Relaxed structures from a DFT study of Cu on Ga's site at the Ga core of the 90° Shockley partial in GaAs (F-43m)

They can include metastable forms and reference structures, such as a clean host or a free molecule. Learned potentials proposed many of the starting structures, and made any amorphous part.

The defect in the dipole's cell (As288CuGa287, charge +2), relaxed in r2SCAN:
576
Lattice="19.6274 -19.6999 0.0151 21.968 19.6999 -0.0305 0 0 16.0337" pbc="T T T"
Ga 18.001 -12.711 0.009
As 10.98 -10.267 0.02
As 17.969 -10.253 0.008
Ga 20.287 -9.433 0.005
As 20.32 -6.976 0.007
As 27.202 -6.985 -0.001
Ga 22.637 -6.152 0.002
Ga 29.504 -6.192 0.019
Ga 8.622 -6.128 0.013
Ga 15.699 -6.14 0.003
As 15.808 -3.682 0.001
As 22.754 -3.693 0.001
As 29.56 -3.737 0.011
As 8.566 -3.649 0.014
Ga 3.839 -2.876 0.008
Ga 18.167 -2.869 0.004
Ga 25.074 -2.864 -0.007
As 3.538 -0.414 0.032
As 18.459 -0.423 -0.006
As 35.45 2.824 -0.001
As 7.676 2.934 0.004
As 14.22 2.94 -0.004
As 21.115 2.864 -0.007
Ga 16.53 3.703 -0.008
Ga 23.452 3.703 -0.009
Ga 37.761 3.709 -0.018
Ga 9.908 3.836 -0.006
As 30.597 6.095 0.028
As 16.68 6.154 0.003
As 23.573 6.159 -0.004
Ga 32.935 6.944 -0.003
Ga 12.162 7.027 -0.007
Ga 18.981 6.972 -0.004
Ga 25.905 6.971 -0.001
As 12.14 9.447 -0.007
As 19.018 9.426 0.001
As 25.95 9.436 -0.005
Ga 14.442 10.225 0.029
Ga 21.318 10.257 -0.009
Ga 28.278 10.255 0.007
As 21.289 12.717 -0.014
As 28.266 12.729 -0.009
Ga 16.696 13.472 -0.011
Ga 23.593 13.54 -0.016
Ga 18.857 16.8 -0.026
Ga 8.129 0.514 0.095
Ga 30.58 3.611 0.082
As 14.41 12.66 0.069
Ga 31.872 -3.013 0.213
Cu 13.941 0.623 0.188
As 32.43 -0.624 0.721
As 34.726 -0.616 1.734
Ga 11.807 0.704 1.672
As 12.247 -3.635 1.909
As 28.78 -0.475 1.946
Ga 24.299 0.423 1.929
As 21.997 19.276 1.949
As 16.994 -16.817 2.002
Ga 19.297 -15.984 2.006
As 19.175 -13.534 2.007
As 26.054 -13.487 1.991
Ga 14.471 -12.752 2.014
Ga 21.477 -12.711 2.005
As 14.466 -10.271 2.011
As 21.44 -10.259 2.005
As 28.309 -10.235 1.996
Ga 30.619 -9.485 2.008
Ga 9.811 -9.417 2.028
Ga 16.799 -9.438 2.014
Ga 23.74 -9.429 2.005
As 30.607 -7.064 2.01
As 16.836 -6.969 2.019
As 23.767 -6.98 2.004
As 9.825 -6.925 2.019
Ga 19.172 -6.154 2.012
Ga 26.07 -6.17 2
Ga 12.176 -6.111 1.967
As 5.053 -3.669 2.02
As 19.29 -3.694 2.016
As 26.16 -3.716 1.996
Ga 35.108 -3.033 2.004
Ga 21.628 -2.862 2
Ga 28.464 -2.93 2.011
Ga 7.378 -2.801 2.049
Ga 14.655 -2.841 1.998
As 14.937 -0.409 2.019
As 21.935 -0.414 1.978
Ga 4.707 0.436 2.033
Ga 17.309 0.413 1.972
Ga 39.296 0.432 1.95
As 4.258 2.875 1.993
As 17.656 2.859 1.987
As 24.618 2.868 1.983
As 11.007 3.003 1.982
Ga 34.155 3.567 2.004
Ga 19.977 3.687 1.99
Ga 26.995 3.662 1.994
Ga 6.496 3.781 1.986
Ga 13.257 3.886 1.993
As 20.11 6.144 1.999
As 27.078 6.131 1.997
As 34.1 6.065 1.992
As 13.28 6.291 2.023
Ga 29.428 6.928 2.037
Ga 8.706 7.042 1.966
Ga 15.591 7.005 2.011
Ga 22.422 6.979 1.998
As 15.591 9.436 2.027
As 22.47 9.44 1.997
As 29.457 9.416 2.011
Ga 17.881 10.25 2.006
Ga 24.786 10.265 1.997
As 17.841 12.696 2.003
As 24.771 12.73 1.99
Ga 20.127 13.527 1.991
Ga 27.09 13.562 1.997
As 20.019 15.981 1.976
Ga 22.3 16.817 1.969
Ga 32.894 -6.292 2.116
As 31.705 2.768 2.134
As 32.855 -3.864 2.239
As 7.119 -0.331 2.152
Ga 31.027 0.395 2.45
Ga 11.171 -2.813 3.949
As 11.814 -0.418 3.85
As 38.091 -0.43 3.894
Ga 27.628 0.403 3.899
Ga 35.701 0.414 3.868
As 20.448 -16.825 4.008
Ga 22.732 -15.988 4.012
As 15.678 -13.546 4.012
As 22.622 -13.541 4.009
Ga 18 -12.72 4.009
Ga 24.906 -12.707 4.008
As 10.98 -10.279 4.025
As 17.971 -10.262 4.012
As 24.865 -10.266 4.008
Ga 27.156 -9.461 4.003
Ga 13.305 -9.412 4.013
Ga 20.288 -9.44 4.009
As 20.323 -6.983 4.01
As 27.156 -7.033 4.007
As 13.327 -6.926 4.003
Ga 29.466 -6.323 4.013
Ga 22.636 -6.154 4.006
Ga 15.68 -6.127 4.027
Ga 8.669 -6.035 4.027
As 29.457 -3.912 4
As 36.244 -3.764 4.026
As 15.767 -3.66 4.039
As 22.749 -3.699 4.002
As 8.693 -3.52 4.031
Ga 3.795 -2.881 4.005
Ga 18.14 -2.854 4.014
Ga 25.064 -2.878 3.997
As 3.474 -0.422 3.971
As 18.41 -0.402 4.019
As 25.325 -0.425 3.969
Ga 1.146 0.423 3.967
Ga 20.794 0.418 3.991
As 28.137 2.824 4.02
As 14.29 2.881 3.979
As 21.119 2.865 3.99
As 35.421 2.854 3.989
As 7.583 3.008 3.998
Ga 16.585 3.692 4.008
Ga 23.461 3.694 3.987
Ga 37.759 3.697 3.97
Ga 9.851 3.848 3.995
As 16.683 6.145 4.015
As 23.581 6.156 3.995
As 9.85 6.267 3.962
Ga 32.937 6.928 4.006
Ga 18.983 6.964 4.006
Ga 25.914 6.976 3.997
Ga 12.141 7.052 4.022
As 19.014 9.416 4.005
As 25.964 9.447 3.997
As 12.131 9.471 4.018
Ga 14.446 10.207 4.039
Ga 21.312 10.249 4.002
Ga 28.295 10.281 4.007
As 21.278 12.706 3.995
As 28.304 12.768 3.996
Ga 16.695 13.487 4.015
Ga 23.579 13.528 3.99
As 23.468 15.985 3.976
Ga 18.859 16.818 3.971
Ga 14.102 0.406 4.139
Ga 30.563 3.602 4.129
As 30.591 6.087 4.069
As 14.427 12.633 4.078
Ga 31.667 -3.038 4.242
Ga 8.091 0.623 4.275
As 31.146 -0.636 4.77
Ga 10.29 0.628 5.392
As 28.84 -0.62 5.758
As 34.786 -0.48 5.919
Ga 39.252 0.418 5.911
As 10.954 2.94 5.939
As 21.979 19.28 5.932
As 16.963 -16.828 6.009
Ga 19.272 -15.996 6.009
As 19.162 -13.543 6.016
As 26.043 -13.491 6.025
Ga 14.509 -12.712 6.02
Ga 21.466 -12.719 6.014
As 21.431 -10.266 6.016
As 14.486 -10.244 6.014
As 28.307 -10.237 6.008
Ga 30.61 -9.462 6.035
Ga 9.814 -9.419 6.027
Ga 16.817 -9.432 6.018
Ga 23.73 -9.439 6.011
As 16.852 -6.972 6.017
As 23.753 -6.992 6.013
As 30.603 -7.037 6.04
As 9.828 -6.927 6.025
Ga 19.183 -6.152 6.012
Ga 26.056 -6.199 6.014
Ga 12.173 -6.081 6.024
As 26.121 -3.754 6.01
As 4.997 -3.716 6.003
As 19.301 -3.694 6.006
As 12.228 -3.591 6.036
Ga 28.42 -3.023 5.984
Ga 21.636 -2.863 6.006
Ga 35.085 -2.942 6.014
Ga 7.295 -2.831 6.002
As 6.738 -0.415 6.033
As 21.927 -0.413 5.996
Ga 4.464 0.42 6.021
Ga 24.263 0.434 5.984
As 4.231 2.879 6.005
As 17.695 2.863 6.015
As 24.596 2.877 6.001
Ga 13.245 3.739 5.985
Ga 20.01 3.687 6.004
Ga 26.959 3.689 5.996
Ga 34.237 3.682 6.034
Ga 6.483 3.774 6.01
As 20.12 6.145 6.009
As 27.066 6.15 6.009
As 34.155 6.143 6.008
As 13.261 6.182 5.999
Ga 8.7 7.033 5.974
Ga 15.563 6.971 6.019
Ga 22.431 6.971 6.002
Ga 29.412 6.956 6.045
As 15.578 9.41 6.039
As 22.467 9.429 6.004
As 29.452 9.433 6.018
Ga 17.874 10.224 6.01
Ga 24.781 10.246 6.001
As 17.843 12.669 6.007
As 24.75 12.706 5.994
Ga 20.121 13.527 5.996
Ga 27.064 13.527 5.991
As 20.01 15.985 5.982
Ga 22.291 16.82 5.977
Ga 32.902 -6.282 6.092
Ga 14.642 -2.803 6.07
Ga 17.334 0.419 6.082
As 31.907 2.82 6.148
As 32.87 -3.85 6.17
As 14.959 -0.354 6.256
Ga 32.554 0.441 6.454
As 10.17 -0.398 7.671
Ga 10.813 -2.795 7.933
As 25.479 -0.419 7.927
Ga 27.878 0.417 7.891
Ga 35.94 0.388 7.877
Ga 9.863 3.815 7.922
As 20.428 -16.827 8.018
Ga 22.711 -15.986 8.01
As 15.683 -13.539 8.027
As 22.62 -13.534 8.02
Ga 18.003 -12.716 8.026
Ga 24.898 -12.672 8.013
As 10.98 -10.269 8.035
As 17.972 -10.258 8.025
As 24.877 -10.232 8.019
Ga 13.311 -9.427 8.023
Ga 20.288 -9.435 8.021
Ga 27.179 -9.429 8.014
As 20.322 -6.977 8.02
As 27.2 -6.984 8.02
As 13.351 -6.949 8.009
Ga 15.703 -6.152 8.026
Ga 22.638 -6.15 8.018
Ga 29.502 -6.187 8.035
Ga 8.593 -6.15 8.024
As 36.234 -3.791 8.002
As 8.505 -3.687 8.01
As 15.823 -3.695 8.028
As 22.755 -3.69 8.012
As 29.56 -3.733 8.027
Ga 3.799 -2.892 8.014
Ga 18.184 -2.874 8.024
Ga 25.074 -2.862 8.008
As 3.407 -0.439 8.033
As 18.513 -0.428 8.035
As 38.244 -0.436 7.959
Ga 1.077 0.415 8.011
Ga 7.889 0.426 7.986
Ga 20.837 0.42 8.008
As 35.45 2.821 8.017
As 7.633 2.892 7.981
As 21.13 2.867 8.015
As 28.172 2.854 7.978
As 14.364 3.005 8.017
Ga 23.462 3.702 8.01
Ga 37.762 3.705 8.001
Ga 16.651 3.755 8.019
As 30.596 6.095 8.043
As 9.841 6.235 7.967
As 16.709 6.189 8.024
As 23.575 6.156 8.013
Ga 32.936 6.942 8.013
Ga 12.144 7.003 7.994
Ga 19.005 6.991 8.014
Ga 25.905 6.965 8.016
As 12.135 9.429 8.005
As 19.022 9.436 8.018
As 25.943 9.426 8.011
Ga 14.435 10.217 8.042
Ga 28.269 10.239 8.022
Ga 21.32 10.258 8.008
As 21.279 12.713 8.003
As 28.244 12.706 8.003
Ga 16.694 13.468 8.005
Ga 23.58 13.528 7.998
As 23.467 15.985 7.986
Ga 18.857 16.799 7.992
Ga 30.579 3.611 8.097
As 14.407 12.653 8.084
Ga 31.874 -3.012 8.23
Ga 13.899 0.625 8.302
As 32.434 -0.624 8.738
Ga 11.63 0.674 9.28
As 34.729 -0.617 9.753
As 12.223 -3.552 9.903
Ga 24.316 0.425 9.948
As 10.998 2.975 9.886
Ga 6.48 3.764 9.938
As 16.99 -16.821 10.026
Ga 19.291 -15.986 10.029
As 19.173 -13.536 10.029
As 26.046 -13.502 10.005
Ga 14.471 -12.755 10.031
Ga 21.474 -12.711 10.025
As 14.468 -10.273 10.028
As 21.439 -10.258 10.025
As 28.307 -10.254 10.013
Ga 30.613 -9.489 10.014
Ga 9.816 -9.414 10.041
Ga 16.803 -9.445 10.031
Ga 23.738 -9.428 10.025
As 30.604 -7.067 10.022
As 16.844 -6.979 10.037
As 23.766 -6.978 10.022
As 9.831 -6.92 10.023
Ga 19.179 -6.16 10.028
Ga 26.07 -6.169 10.02
Ga 12.173 -6.054 9.978
As 5.004 -3.71 10.03
As 19.306 -3.701 10.032
As 26.158 -3.713 10.014
Ga 35.109 -3.036 10.022
Ga 21.64 -2.861 10.017
Ga 28.463 -2.928 10.027
Ga 14.677 -2.824 10.012
As 28.776 -0.472 9.96
As 6.897 -0.441 10.027
As 21.964 -0.414 10
Ga 4.53 0.426 10.018
Ga 39.287 0.428 9.989
As 4.233 2.877 10.001
As 17.704 2.87 10.028
As 24.624 2.87 10.005
Ga 34.154 3.565 10.021
Ga 20.013 3.696 10.024
Ga 26.998 3.664 10.013
Ga 13.244 3.859 9.988
As 27.081 6.132 10.015
As 34.1 6.065 10.009
As 20.122 6.15 10.019
As 13.277 6.268 10.018
Ga 8.703 7.018 9.971
Ga 15.587 7.002 10.028
Ga 22.43 6.979 10.018
As 15.586 9.432 10.042
As 22.467 9.436 10.015
As 29.46 9.417 10.027
Ga 17.878 10.247 10.024
Ga 24.781 10.253 10.014
As 17.837 12.693 10.022
As 24.752 12.713 10.006
Ga 20.123 13.524 10.011
Ga 27.068 13.528 10.009
As 20.014 15.978 9.998
Ga 22.294 16.813 9.994
As 21.985 19.273 10.004
Ga 32.892 -6.296 10.131
Ga 7.329 -2.901 10.053
As 15.156 -0.404 10.103
Ga 17.468 0.417 10.063
Ga 29.431 6.93 10.054
As 31.703 2.768 10.151
As 32.855 -3.867 10.255
Ga 31.024 0.395 10.464
As 11.554 -0.333 11.695
As 38.085 -0.432 11.927
Ga 27.632 0.404 11.919
Ga 35.697 0.413 11.891
Ga 9.918 3.785 11.902
As 20.455 -16.825 12.033
Ga 22.739 -15.987 12.032
As 15.678 -13.548 12.031
As 22.623 -13.541 12.031
Ga 17.999 -12.721 12.03
Ga 24.908 -12.713 12.023
As 10.981 -10.275 12.04
As 17.971 -10.264 12.032
As 24.867 -10.272 12.026
Ga 27.161 -9.471 12.019
Ga 13.304 -9.403 12.022
Ga 20.288 -9.441 12.029
As 20.325 -6.985 12.03
As 27.157 -7.04 12.024
As 13.328 -6.912 12.002
Ga 29.465 -6.326 12.027
Ga 22.637 -6.153 12.025
Ga 8.668 -6.065 12.032
Ga 15.686 -6.125 12.036
As 29.455 -3.914 12.015
As 36.242 -3.766 12.046
As 15.784 -3.662 12.045
As 22.752 -3.699 12.022
As 8.692 -3.554 12.021
Ga 3.802 -2.894 12.032
Ga 18.161 -2.859 12.03
Ga 25.066 -2.875 12.016
Ga 11.143 -2.774 11.97
As 3.494 -0.429 12.049
As 25.33 -0.422 11.992
Ga 1.153 0.424 12.023
Ga 20.857 0.418 12.034
Ga 7.58 0.646 12.033
As 28.139 2.826 12.04
As 14.265 2.894 11.988
As 21.134 2.868 12.027
As 35.42 2.854 12.009
As 7.607 3.03 11.989
Ga 16.578 3.69 12.027
Ga 23.47 3.698 12.014
Ga 37.758 3.696 11.992
As 16.679 6.146 12.03
As 9.847 6.218 11.969
As 23.586 6.158 12.017
Ga 32.937 6.931 12.022
Ga 12.133 7.047 12.009
Ga 18.981 6.964 12.022
Ga 25.917 6.976 12.017
As 19.014 9.416 12.023
As 25.963 9.445 12.015
As 12.122 9.466 12.021
Ga 21.312 10.249 12.02
Ga 28.295 10.274 12.023
As 21.279 12.706 12.015
As 28.299 12.759 12.009
Ga 16.693 13.484 12.034
Ga 23.58 13.526 12.01
As 23.471 15.984 12
Ga 18.858 16.817 11.994
As 18.51 -0.416 12.083
Ga 14.016 0.419 12.086
Ga 30.563 3.604 12.147
As 30.592 6.09 12.087
Ga 14.441 10.203 12.053
As 14.424 12.63 12.094
Ga 31.665 -3.04 12.258
As 31.145 -0.638 12.784
As 28.841 -0.622 13.777
Ga 11.062 0.702 13.788
As 34.778 -0.481 13.937
Ga 39.258 0.422 13.939
As 16.97 -16.825 14.028
Ga 19.281 -15.994 14.033
As 19.164 -13.542 14.037
As 26.061 -13.494 14.039
Ga 14.508 -12.709 14.034
Ga 21.468 -12.719 14.036
As 21.432 -10.267 14.035
As 28.316 -10.254 14.022
As 14.484 -10.242 14.024
Ga 30.614 -9.466 14.048
Ga 9.817 -9.417 14.046
Ga 16.814 -9.428 14.034
Ga 23.731 -9.44 14.028
As 16.851 -6.969 14.031
As 23.753 -6.993 14.03
As 9.834 -6.922 14.04
Ga 19.183 -6.153 14.032
Ga 26.057 -6.2 14.029
Ga 12.181 -6.081 14.024
As 26.121 -3.755 14.028
As 5.036 -3.695 14.027
As 19.303 -3.698 14.031
As 12.258 -3.589 14.016
Ga 28.42 -3.025 14.001
Ga 7.369 -2.881 14.011
Ga 21.639 -2.865 14.028
Ga 35.082 -2.943 14.031
As 21.952 -0.418 14.04
Ga 4.608 0.433 14.05
Ga 24.279 0.435 14.017
As 4.27 2.881 14.022
As 17.659 2.852 14.038
As 24.604 2.878 14.026
As 10.975 3.074 13.966
Ga 19.982 3.684 14.025
Ga 26.963 3.692 14.017
Ga 13.295 3.834 14.003
As 20.112 6.143 14.026
As 34.154 6.145 14.025
As 27.069 6.152 14.029
As 13.266 6.252 14.004
Ga 8.723 7.012 13.993
Ga 15.577 6.995 14.035
Ga 22.427 6.973 14.021
As 22.47 9.433 14.021
As 29.455 9.437 14.037
Ga 17.88 10.233 14.027
Ga 24.787 10.253 14.019
As 17.848 12.676 14.025
As 24.765 12.718 14.012
Ga 20.126 13.531 14.016
Ga 27.084 13.538 14.011
As 20.018 15.989 14.002
Ga 22.301 16.822 14.002
As 21.992 19.281 13.976
As 30.603 -7.041 14.055
Ga 32.901 -6.283 14.108
Ga 14.668 -2.758 14.057
As 7.021 -0.406 14.115
Ga 17.278 0.404 14.054
Ga 34.235 3.684 14.051
Ga 6.517 3.775 14.054
Ga 29.414 6.959 14.064
As 15.584 9.427 14.056
As 32.868 -3.852 14.186
As 14.881 -0.317 14.225
As 31.906 2.821 14.165
Ga 32.549 0.441 14.47
As 10.545 -0.38 15.885
Ga 27.883 0.416 15.913
Ga 35.933 0.39 15.891
As 20.454 -16.824 16.032
Ga 22.74 -15.99 16.042
As 15.682 -13.535 16.041
As 22.632 -13.537 16.036
Ga 24.908 -12.673 16.034
As 24.882 -10.233 16.031
Ga 13.313 -9.431 16.033
Ga 27.185 -9.43 16.024
As 13.353 -6.957 16.015
As 36.234 -3.789 16.018
Ga 10.925 -2.862 15.969
As 25.486 -0.423 15.955
As 38.233 -0.437 15.973
Ga 1.158 0.423 16.019
Ga 20.798 0.418 16.021
As 28.175 2.853 15.997
As 9.864 6.252 16.005
As 23.497 16 16.004
